Relaxed structures: Ag3Hf on amorphous ZrO2

The learned potential PET-MAD made the oxide and the electrode by melting and quenching. DFT then relaxed the atoms toward forces of 0.1 eV/Å.

A periodic stack of oxide and electrode (Ag50Hf16O84Zr42), relaxed in r2SCAN:
192
Lattice="10.5 0 0 0 10.5 0 0 0 26.6554" pbc="T T T"
Zr 2.372 2.612 0.101
Zr 10.09 10.394 0.286
Zr 7.674 3.207 0.504
Zr 10.07 5.582 0.536
O 3.85 1.364 0.966
O 3.482 4.064 0.983
O 6.325 10.048 1.036
O 0.991 3.917 1.109
O 1.308 6.599 1.054
O 1.174 1.206 1.245
O 9.044 1.575 1.317
O 3.945 6.556 1.253
O 3.394 9.153 1.337
O 6.188 4.558 1.582
O 6.514 7.444 1.624
O 6.619 2.035 1.879
O 8.894 4.292 1.862
O 9.083 9.506 1.93
O 9.412 6.794 2.162
Zr 2.432 5.287 2.252
Zr 2.817 0.423 2.443
Zr 10.437 2.644 2.539
Zr 7.454 0.216 2.555
Zr 7.555 5.936 2.649
Zr 4.678 8.027 2.604
Zr 5.695 3.216 3.252
O 4.26 1.657 3.547
O 1.759 1.94 3.546
O 3.877 4.373 3.507
Zr 9.756 8.311 3.524
O 0.839 4.493 3.575
O 3.08 6.928 3.604
O 6.011 9.343 3.711
O 0.999 9.669 3.696
O 5.721 6.709 3.842
O 3.568 9.576 3.916
O 9.67 1.63 4.13
O 7.21 4.341 4.051
O 6.65 1.303 4.326
O 8.275 7.052 4.312
O 8.455 9.62 4.487
O 0.572 7.102 4.809
Zr 4.944 0.264 4.997
Zr 3.069 3.025 5.045
Zr 2.168 8.348 5.049
Zr 0.878 0.901 5.246
Zr 4.388 5.871 5.213
Zr 6.87 8.053 5.286
O 5.093 3.681 5.487
Zr 0.546 5.026 5.502
O 3.161 1.074 5.765
O 2.617 5.027 5.754
Zr 8.098 0.792 5.899
O 1.168 2.941 5.865
O 3.863 7.725 5.972
Zr 7.258 4.38 6.135
O 9.164 4.902 6.069
O 6.236 6.205 6.199
O 1.172 9.587 6.364
O 6.36 9.931 6.375
O 9.98 0.949 6.68
O 7.465 2.502 6.672
Ag 8.924 7.164 7.559
Hf 10.215 9.84 7.915
Ag 4.744 3.779 8.111
Ag 1.909 3.41 8.216
Ag 3.51 6.82 8.271
Hf 7.173 9.361 8.357
Ag 0.845 5.967 8.777
Ag 9.441 2.258 8.892
Ag 6.131 6.058 8.948
Ag 4.176 9.685 8.858
Ag 6.624 1.741 9.101
Ag 8.67 5.02 9.515
Ag 3.675 1.763 9.793
Ag 1.782 8.62 9.75
Hf 9.607 7.817 10.195
Ag 1.005 0.777 10.255
Hf 3.494 4.711 10.442
Hf 8.7 0.161 10.721
Hf 0.633 3.605 10.735
Ag 6.944 7.919 10.81
Ag 4.127 7.532 10.893
Ag 5.729 10.374 11.033
Ag 8.399 3.12 11.548
Ag 1.37 6.499 11.627
Ag 5.603 2.607 11.69
Hf 6.229 5.407 11.921
Ag 3.08 10.122 11.948
Ag 9.084 5.85 12.221
Ag 0.435 9.233 12.393
Hf 2.815 2.53 12.543
Hf 0.02 1.577 12.988
Ag 8.327 8.735 13.131
Ag 7.382 0.865 13.225
Ag 3.415 5.321 13.225
Hf 5.43 8.264 13.288
Hf 0.635 4.503 13.605
Ag 2.601 7.922 13.822
Ag 4.686 0.823 14.011
Ag 5.747 3.794 14.197
Hf 8.476 3.154 14.438
Ag 10.35 7.354 14.47
Hf 7.496 6.324 14.552
Ag 1.919 0.144 14.671
Ag 3.353 3.286 15.331
Hf 9.407 10.498 15.346
Hf 4.719 6.297 15.511
Ag 6.873 9.03 15.613
Hf 0.669 2.488 15.726
Ag 4.048 9.204 15.828
Ag 6.636 1.322 15.933
Ag 1.953 5.735 15.904
Ag 9.723 5.069 16.232
Ag 1.27 8.651 16.584
Ag 6.866 4.488 16.745
Ag 9.027 7.786 17.013
Ag 3.411 1.269 17.198
Ag 8.835 2.52 17.433
Ag 6.331 7.062 17.775
Ag 0.575 0.609 17.854
Ag 4.275 4.568 17.884
Ag 3.494 7.283 17.934
Ag 5.556 9.91 17.985
Ag 8.312 10.331 18.034
Ag 1.61 3.539 18.09
Ag 0.714 6.427 18.239
Ag 5.888 2.309 18.332
O 1.851 0.235 19.977
O 7.186 7.037 20.091
O 10.481 6.511 20.413
O 2.887 7.406 20.368
O 4.96 9.826 20.392
O 1.6 4.146 20.563
O 4.738 5.002 20.634
O 7.166 0.619 20.751
Zr 1.548 1.967 20.841
O 8.103 4.263 20.846
Zr 2.994 9.302 20.841
Zr 6.821 8.817 20.874
O 10.075 2.511 20.951
Zr 2.917 5.519 21.181
Zr 10.038 4.749 21.277
Zr 6.487 5.571 21.274
Zr 8.147 2.179 21.512
O 3.507 1.925 21.611
O 8.697 8.865 21.77
Zr 5.295 0.829 21.857
O 6.227 2.721 22.048
Zr 10.435 7.79 21.986
O 5.569 7.479 22.051
O 1.419 9.195 22.166
O 1.591 6.482 22.602
O 9.209 6.176 22.686
O 3.851 9.836 22.705
O 6.448 9.785 22.828
O 1.38 1.421 22.973
O 0.315 4.036 23.034
O 3.157 4.394 22.995
O 8.839 1.062 23.142
O 6.468 5.258 23.306
Zr 3.121 2.428 23.646
O 8.295 3.448 23.561
Zr 5.04 8.402 23.8
Zr 8.429 9.652 23.771
O 5.034 1.52 23.864
O 10.266 8.829 23.915
Zr 6.29 3.28 24.077
Zr 1.612 5.304 24.199
Zr 1.559 9.961 24.158
Zr 10.042 2.583 24.259
O 7.417 7.793 24.318
Zr 8.194 5.872 24.473
O 3.001 8.52 24.694
O 1.606 3.286 25.007
O 0.102 0.829 25.215
O 10.424 5.885 25.194
O 2.952 0.989 25.253
O 4.396 3.419 25.33
O 5.659 9.642 25.301
O 2.969 5.919 25.566
O 6.807 1.946 25.718
O 6.779 4.58 25.706
O 5.312 7.14 25.676
O 8.469 9.685 25.873
Zr 5.109 0.872 26.026
O 9.347 3.584 25.968
O 1.076 9.146 26.364
Zr 4.823 5.225 26.45
O 8.304 6.554 26.472
Zr 6.965 8.301 26.472
Zr 2.641 7.794 26.591

A periodic stack of oxide and electrode (Ag50Hf16O84Zr42), relaxed in r2SCAN:
192
Lattice="10.5 0 0 0 10.5 0 0 0 26.7331" pbc="T T T"
Zr 6.774 8.643 0.09
Zr 4.25 0.251 0.191
Zr 8.055 1.987 0.314
Zr 3.868 3.619 0.53
O 7.114 0.179 0.831
O 7.703 4.019 0.923
O 10.447 5.118 1.108
O 9.985 2.614 1.184
O 2.065 2.888 1.195
O 6.207 6.84 1.151
Zr 9.868 7.045 1.21
O 5.02 9.105 1.17
O 2.445 0.193 1.366
O 4.82 1.836 1.549
O 8.307 8.52 1.545
O 2.706 7.622 1.559
O 0.07 0.14 1.909
O 4.214 5.032 1.972
Zr 4.505 7.304 2.263
O 7.936 1.841 2.512
Zr 9.05 4.064 2.529
Zr 8.525 10.244 2.508
Zr 1.228 1.845 2.637
Zr 1.873 9.117 2.623
O 0.184 8.029 2.815
O 8.941 6.145 2.934
Zr 5.93 1.465 3.277
O 0.132 3.249 3.603
O 3.707 8.807 3.609
O 6.794 10.115 3.663
O 2.796 2.902 3.861
O 5.88 3.405 3.862
Zr 4.08 4.592 3.976
O 1.752 0.207 4.052
O 2.667 5.979 4.228
O 5.244 6.452 4.156
O 9.371 9.792 4.421
O 8.417 3.981 4.503
Zr 9.525 7.414 4.456
O 4.486 1.101 4.792
O 0.908 8.229 5.314
Zr 3.851 9.797 5.339
O 7.237 1.47 5.382
O 7.74 7.843 5.353
O 10.27 5.843 5.511
Zr 10.219 3.676 5.62
Zr 6.883 3.37 5.709
Zr 7.656 10.014 5.747
Zr 2.739 2.319 5.783
O 0.571 1.81 5.87
Zr 1.78 6.342 5.907
Zr 0.572 10.218 5.875
O 4.407 3.753 6.001
Zr 5.752 7.185 5.967
O 1.688 4.135 6.09
O 3.574 7.887 6.353
O 5.67 9.41 6.363
O 2.536 0.265 6.503
O 6.624 5.365 6.583
O 8.709 3.735 7.005
O 9.372 10.028 6.98
Hf 4.838 4.723 7.776
Hf 8.184 5.392 7.986
Hf 3.41 7.352 8.295
Ag 5.75 2.163 8.447
Hf 5.954 9.752 8.46
Ag 0.172 6.811 8.638
Hf 8.898 9.072 8.657
Ag 2.112 4.812 8.82
Ag 3.43 0.48 8.923
Ag 6.21 7.141 9.13
Ag 1.36 9.201 9.24
Ag 1.202 2.151 9.669
Ag 7.601 1.142 10.048
Ag 6.777 4.351 10.109
Ag 10.042 4.351 10.065
Ag 3.837 2.899 10.304
Ag 4.341 5.726 10.605
Ag 8.551 6.67 10.639
Ag 4.028 8.541 10.72
Ag 9.977 0.187 10.854
Ag 7.126 9.017 11.11
Hf 2.261 0.201 11.554
Ag 0.374 8.09 11.592
Ag 2.018 4.489 11.658
Ag 5.04 0.076 12.078
Ag 5.922 2.619 12.079
Ag 8.582 3.207 12.169
Ag 0.594 2.336 12.568
Ag 10.142 5.503 12.72
Ag 2.722 7.011 12.67
Ag 7.901 0.57 12.847
Ag 7.213 5.548 12.882
Ag 3.374 2.13 13.282
Hf 4.45 4.844 13.364
Ag 8.544 7.942 13.449
Hf 5.464 7.864 13.454
Ag 0.125 10.19 13.551
Hf 2.982 9.501 14.358
Ag 0.695 7.443 14.476
Ag 6.896 3.313 14.628
Hf 1.579 4.358 14.634
Hf 5.529 0.853 14.661
Hf 9.431 2.109 14.936
Ag 9.287 4.944 15.334
Ag 7.93 9.937 15.348
Ag 1.628 1.616 15.355
Hf 3.528 6.619 15.551
Hf 6.382 5.872 15.746
Ag 4.249 3.307 15.774
Ag 0.438 9.631 16.177
Ag 8.777 7.518 16.285
Hf 5.302 8.831 16.263
Ag 3.674 0.673 16.939
Ag 0.717 6.286 16.972
Ag 8.018 3.31 17.26
Ag 6.372 0.989 17.547
Hf 0.351 3.339 17.49
Ag 2.587 8.522 17.644
Ag 9.109 0.699 17.66
Ag 2.884 4.758 17.662
Ag 5.575 4.091 18.129
Ag 1.284 0.723 18.35
Ag 7.717 5.888 18.34
Ag 4.924 6.904 18.295
Ag 7.264 8.779 18.321
Ag 10.279 8.54 18.55
O 0.466 3.808 19.434
O 2.792 5.185 19.948
O 10.083 6.881 20.295
O 4.15 10.177 20.263
O 5.018 3.358 20.462
Zr 8.207 0.361 20.597
O 8.799 2.411 20.6
Zr 0.902 5.463 20.615
O 7.882 8.899 20.57
O 10.342 0.274 20.879
O 6.459 1.323 20.902
Zr 3.946 8.334 20.922
Zr 0.332 2.351 20.955
Zr 4.403 1.44 21.061
Zr 7.078 3.463 21.188
O 2.128 8.484 21.543
O 2.552 2.398 21.566
Zr 3.763 4.641 21.623
O 4.737 6.472 21.643
Zr 8.601 7.284 21.589
O 7.791 5.339 21.656
O 10.409 4.161 21.951
O 2.015 5.664 22.315
Zr 0.802 9.84 22.388
O 9.814 8.585 22.642
O 5.585 4.285 22.748
O 4.748 9.037 22.746
O 8.022 0.231 22.821
O 6.994 7.847 22.856
O 0.355 1.651 23
O 7.834 2.888 23.033
O 4.754 1.617 23.101
O 2.562 10.484 23.281
Zr 5.902 6.301 23.481
O 9.235 6.485 23.517
Zr 9.147 4.497 23.616
O 3.209 3.897 23.669
Zr 6.552 9.642 23.687
Zr 2.595 1.957 23.877
Zr 9.179 1.228 24.238
O 3.972 6.775 24.234
Zr 2.208 5.69 24.342
Zr 3.333 8.784 24.271
Zr 5.786 2.964 24.357
O 1.517 7.706 24.355
O 7.24 4.925 24.515
O 0.081 10.041 24.462
Zr 9.801 8.04 24.735
O 0.361 4.955 24.806
O 7.989 9.15 25.079
O 7.069 1.662 25.219
O 9.312 3.086 25.28
O 5.26 9.72 25.324
O 6.193 7.165 25.362
O 1.325 1.858 25.529
O 4.071 1.986 25.631
O 2.717 9.855 25.847
O 5.378 4.215 26.013
O 9.381 0.701 26.241
O 2.51 4.659 26.168
O 8.686 6.755 26.279
Zr 0.602 3.682 26.471
Zr 6.949 5.548 26.471
Zr 0.794 10.484 26.514
O 0.21 8.491 26.667

A periodic stack of oxide and electrode (Ag50Hf16O84Zr42), relaxed in r2SCAN:
192
Lattice="10.5 0 0 0 10.5 0 0 0 26.7867" pbc="T T T"
O 8.912 4.255 0.053
O 4.353 10.222 0.101
O 0.371 1.016 0.287
Zr 7.622 2.566 0.258
Zr 1.956 5.704 0.595
O 6.309 4.462 0.704
O 6.538 8.478 0.699
O 8.181 0.647 0.799
O 5.743 1.732 0.753
Zr 1.899 2.269 0.782
O 4.034 6.275 0.842
O 7.971 6.536 1.022
O 1.671 7.743 1.044
O 9.257 9.012 1.639
Zr 4.752 3.621 1.665
O 0.252 5.739 1.675
O 2.499 4.072 1.837
O 3.039 1.114 1.907
Zr 4.896 0.197 2.138
Zr 9.78 0.618 2.082
O 8.567 2.841 2.131
Zr 8.873 5.003 2.095
O 3.952 8.748 2.084
Zr 7.546 8.12 2.549
O 0.76 2.081 2.647
Zr 0.459 7.822 2.742
O 6.143 6.744 2.942
Zr 4.156 6.905 2.882
O 5.179 2.181 3.045
O 0.8 9.86 2.99
O 6.564 9.97 3.08
O 4.541 4.698 3.405
O 2.148 6.477 3.395
O 9.163 6.99 3.362
O 7.444 4.54 3.706
Zr 2.061 0.848 3.821
O 8.839 0.831 3.846
Zr 1.544 4.309 3.827
O 10.062 4.26 3.829
O 3.872 0.103 4.255
Zr 8.532 2.832 4.328
O 2.712 2.744 4.413
O 7.442 8.249 4.715
Zr 4.808 2.923 4.915
Zr 6.398 5.869 4.887
O 4.353 6.99 4.916
O 0.586 7.785 4.951
Zr 7.216 10.386 5.016
O 6.794 1.962 5.128
O 1.863 5.076 5.636
Zr 2.413 6.953 5.604
Zr 9.139 7.655 5.653
O 1.64 0.357 5.786
O 9.744 2.344 5.928
O 5.52 4.472 5.936
O 8.143 5.979 5.905
O 9.014 9.801 6.09
O 5.683 9.947 6.177
Zr 3.721 10.234 6.445
O 4.205 1.896 6.648
Zr 10.387 0.696 6.694
O 2.907 8.472 6.816
Ag 10.402 3.68 8.049
Ag 6.534 0.151 8.245
Ag 8.309 5.671 8.245
Ag 7.516 2.837 8.46
Hf 4.265 2.301 8.551
Ag 5.164 5.104 8.556
Ag 6.205 7.737 8.71
Ag 9.072 8.487 8.674
Ag 1.584 1.672 9.157
Ag 2.398 4.472 9.198
Ag 3.373 7.337 9.191
Ag 1.319 9.385 9.315
Ag 9.385 0.811 9.553
Ag 0.394 6.52 9.566
Ag 4.13 10.094 9.836
Ag 6.078 1.598 10.611
Ag 9.626 3.745 10.62
Ag 6.87 4.266 10.685
Hf 8.074 6.814 10.782
Hf 7.176 9.54 10.796
Ag 4.245 4.814 11.316
Ag 3.476 1.992 11.623
Hf 5.154 7.676 11.65
Hf 10.118 9.052 11.735
Ag 2.24 6.926 11.775
Ag 0.589 1.48 11.906
Ag 1.646 4.124 12.04
Hf 2.45 9.776 12.283
Ag 10.14 6.062 12.425
Hf 8.37 1.031 12.48
Hf 5.314 0.037 13.041
Ag 5.958 2.956 13.036
Ag 6.677 5.711 13.076
Ag 8.829 3.77 13.262
Hf 7.788 8.719 13.554
Hf 3.888 4.908 14.149
Ag 3.855 7.828 14.062
Ag 2.006 2.205 14.175
Hf 0.947 7.717 14.295
Hf 10.344 10.43 14.561
Ag 0.981 4.835 14.713
Ag 8.892 6.171 14.946
Hf 7.385 1.187 15.23
Ag 4.555 1.998 15.178
Ag 2.842 10.165 15.204
Ag 6.998 4.024 15.445
Ag 9.886 2.611 15.49
Ag 5.995 6.694 15.481
Ag 5.606 9.441 15.736
Ag 8.56 8.727 16.269
Ag 3.045 6.675 16.495
Ag 2.72 3.735 16.69
Ag 0.992 8.97 17.076
Ag 0.278 6.159 17.153
Ag 1.877 1.248 17.414
Ag 9.618 0.636 17.533
Ag 5.195 4.738 17.459
Ag 7.947 5.863 17.611
Ag 4.953 1.845 17.823
Hf 7.674 2.831 17.974
Ag 0.082 3.427 18.047
Ag 5.696 7.596 17.989
Ag 3.871 9.74 17.977
Hf 6.974 10.291 18.17
Ag 9.267 8.087 18.795
Hf 2.986 2.848 19.761
O 7.245 3.541 19.919
O 2.474 4.627 20.213
O 5.164 6.949 20.232
O 6.938 9.943 20.222
Zr 5.569 5.037 20.542
O 1.019 7.074 20.533
O 4.752 3.109 20.583
Zr 6.444 1.584 20.669
Zr 5.01 8.855 20.721
O 10.376 10.204 20.979
O 3.035 9.375 21.115
O 4.886 0.458 21.337
O 2.216 1.782 21.282
O 0.094 3.447 21.286
O 8.614 1.663 21.506
Zr 8.569 3.863 21.476
Zr 1.085 5.307 21.481
Zr 1.213 8.72 21.514
Zr 8.549 9.654 21.83
O 9.545 5.675 21.915
Zr 0.246 1.516 22.023
O 7.046 5.263 22.051
O 4.557 5.304 22.383
O 7.274 8.084 22.403
O 6.577 2.732 22.469
Zr 3.419 0.63 22.604
O 4.671 8.091 22.744
O 6.98 0.027 22.795
O 9.836 8.249 22.904
O 1.507 0.009 23.111
O 1.879 7.56 23.107
O 2.002 4.935 23.279
Zr 8.295 6.561 23.292
O 9.535 0.488 23.488
O 8.665 3.654 23.541
O 4.042 2.421 23.697
Zr 5.778 4.19 23.682
Zr 3.598 6.575 23.746
Zr 7.785 1.617 23.837
O 0.726 2.522 23.993
Zr 6.025 8.996 24.004
O 4.473 10.394 24.195
Zr 2.625 3.495 24.641
O 6.896 5.558 24.721
O 9.864 6.088 24.73
Zr 0.574 7.777 24.685
O 4.191 4.901 24.858
Zr 0.624 0.475 25.078
O 6.374 2.668 25.132
Zr 9.885 3.965 25.135
O 7.469 7.92 25.08
O 6.875 0.081 25.31
O 4.772 7.659 25.352
O 8.983 2.074 25.525
O 2.19 6.663 25.539
O 1.902 9.276 25.513
O 9.892 9.264 25.533
O 2.432 1.451 25.586
Zr 4.729 1.331 25.696
O 1.232 4.035 26.213
Zr 6.366 6.444 26.547
Zr 8.093 9.409 26.496
O 3.745 3.07 26.637
Zr 3.333 8.475 26.745

A periodic stack of oxide and electrode (Ag50Hf16O84Zr42), relaxed in r2SCAN:
192
Lattice="10.5 0 0 0 10.5 0 0 0 27.2429" pbc="T T T"
O 4.579 2.297 0.053
Zr 6.925 5.514 0.416
Zr 3.795 7.263 0.452
O 2.558 0.296 0.551
Zr 9.883 3.855 0.628
O 4.879 9.048 0.611
Zr 8.792 8.992 0.58
O 8.517 2.188 0.75
O 1.112 2.622 0.805
O 1.959 8.129 1.091
Zr 6.43 2.053 1.216
O 10.486 10.374 1.327
O 0.77 5.042 1.409
O 7.318 7.823 1.389
O 5.273 6.193 1.49
O 3.213 3.825 1.781
O 6.238 3.968 1.762
O 9.851 7.779 1.813
O 7.837 10.264 1.925
O 8.334 5.329 2.053
O 5.16 0.837 2.168
Zr 1.932 9.804 2.256
Zr 5.966 9.336 2.407
Zr 1.088 6.668 2.47
Zr 9.389 1.161 2.656
O 9.835 3.183 2.718
O 3.264 6.795 2.65
Zr 4.412 4.981 2.916
Zr 1.558 3.231 2.965
O 7.458 2.002 3.236
Zr 8.348 7.148 3.2
O 1.156 1.083 3.277
O 3.799 9.495 3.269
Zr 7.705 4.032 3.571
O 1.841 5.064 3.81
O 6.325 7.872 3.757
O 1.373 8.511 3.842
O 10.246 6.436 4.011
O 3.492 2.848 4.102
O 5.801 4.118 4.186
Zr 4.305 0.951 4.314
O 6.221 10.39 4.345
O 9.368 0.887 4.643
O 7.777 5.785 4.676
Zr 3.401 7.683 4.66
O 8.665 8.435 4.797
O 4.188 5.796 4.884
O 0.763 3.089 4.991
O 2.749 0.492 5.419
Zr 7.414 1.341 5.377
Zr 0.863 1.049 5.55
Zr 0.033 8.008 5.544
O 8.055 3.374 5.594
O 5.409 1.964 5.741
Zr 0.95 5.004 5.68
Zr 6.688 8.684 5.701
Zr 4.541 3.883 5.846
O 1.88 6.968 5.881
O 4.647 8.626 5.877
O 0.312 9.776 6.344
O 9.848 6.153 6.521
Zr 7.942 5.257 6.636
O 7.454 10.323 6.627
O 2.631 4.242 6.687
O 5.971 4.637 7.124
O 7 7.225 7.169
Ag 10.232 3.241 8.048
Ag 3.235 6.854 8.104
Ag 4.029 9.591 8.118
Ag 8.905 9.91 8.522
Ag 1.612 1.171 8.646
Hf 2.464 3.868 8.619
Ag 1.268 8.858 8.8
Hf 5.348 4.818 9.038
Ag 9.376 7.285 9.004
Hf 6.38 7.761 9.125
Ag 4.354 1.91 9.347
Ag 8.313 4.777 9.562
Ag 8.592 1.839 9.718
Ag 1.134 6.025 9.813
Ag 6.26 0.032 10.1
Hf 3.799 6.917 10.72
Hf 3.196 10.042 10.716
Ag 6.495 3.065 10.931
Ag 0.018 3.683 10.913
Ag 0.164 0.409 10.994
Hf 8.436 8.842 11.119
Ag 2.272 2.237 11.344
Ag 4.103 4.232 11.636
Hf 6.663 6.099 11.607
Ag 0.886 8.303 11.552
Ag 9.54 6.163 11.868
Ag 7.88 1.026 12.336
Hf 5.456 8.838 12.272
Hf 4.874 1.346 12.494
Ag 1.744 5.488 12.535
Ag 8.297 3.891 12.861
Ag 10.44 2.19 13.304
Ag 2.851 8.061 13.42
Hf 2.256 0.351 13.556
Ag 9.842 9.98 13.561
Ag 7.834 7.75 13.797
Ag 5.66 3.74 13.986
Ag 2.422 3.229 14.104
Ag 5.048 6.52 14.13
Ag 0.138 7.327 14.184
Ag 6.563 10.288 14.455
Hf 10.224 4.53 15.017
Ag 4.401 1.587 15.303
Hf 8.03 2.309 15.334
Ag 7.489 5.351 15.337
Ag 2.374 5.96 15.256
Hf 4.026 9.322 15.718
Ag 1.134 9.409 15.747
Ag 8.881 9.863 16.114
Hf 0.452 1.769 16.166
Ag 6.619 8.182 16.303
Ag 9.385 7.063 16.703
Ag 2.874 3.584 16.806
Ag 4.452 6.322 16.949
Hf 5.719 3.525 17.026
Ag 6.328 0.444 17.136
Ag 0.778 5.215 17.575
Ag 2.149 7.712 17.696
Hf 8.649 3.861 17.984
Ag 6.896 6.107 17.993
Ag 3.722 1.114 18.097
Ag 8.987 1.117 18.243
Ag 1.103 10.362 18.328
Ag 4.67 8.885 18.373
Ag 0.977 2.605 18.715
Ag 6.348 2.132 19.299
O 8.585 4.587 19.972
O 0.728 9.492 20.431
O 1.267 3.954 20.543
O 2.807 7.223 20.612
Zr 6.621 4.931 20.678
O 5.151 8.78 20.66
O 4.564 5.166 21.024
Zr 4.197 0.105 21.114
Zr 3.094 3.806 21.299
O 6.688 6.834 21.274
O 3.812 2.039 21.389
Zr 10.039 4.391 21.37
O 8.476 10.328 21.404
O 9.28 2.325 21.522
Zr 10.425 0.417 21.605
O 10.439 6.358 21.599
Zr 1.214 7.874 21.557
Zr 6.99 8.934 21.742
Zr 4.41 7.151 21.824
O 6.052 0.399 21.901
O 6.842 3.76 22.285
O 3.019 9.611 22.307
Zr 7.585 1.712 22.405
O 1.09 1.675 22.739
O 0.398 9.358 22.953
O 2.524 4.236 23.153
O 2.625 7.222 23.209
O 5.553 8.431 23.212
O 10.001 4.197 23.44
O 8.114 8.397 23.361
O 5.037 5.953 23.698
O 8.759 0.738 23.929
Zr 1.109 3.03 24.15
O 6.801 2.285 24.277
O 7.713 5.687 24.348
Zr 2.573 9.135 24.3
Zr 6.135 4.22 24.497
Zr 6.672 7.414 24.598
Zr 9.561 9.275 24.582
Zr 3.141 5.786 24.765
O 0.013 7.458 24.784
Zr 9.809 5.68 24.912
O 3.967 10.334 25.036
O 4.239 4.038 25.241
O 1.238 4.864 25.345
O 1.064 9.981 25.377
O 3.287 7.718 25.646
O 2.13 2.112 25.68
Zr 8.093 1.694 25.755
O 10.021 2.614 25.885
O 8.122 8.297 25.95
O 5.871 6.534 26.267
O 9.295 0.024 26.352
O 6.959 3.779 26.382
Zr 4.426 0.306 26.843
O 6.546 0.753 26.776
Zr 0.75 0.909 26.782
O 9.069 5.378 26.774
O 3.16 5.535 26.916
Zr 3.018 3.495 27.001
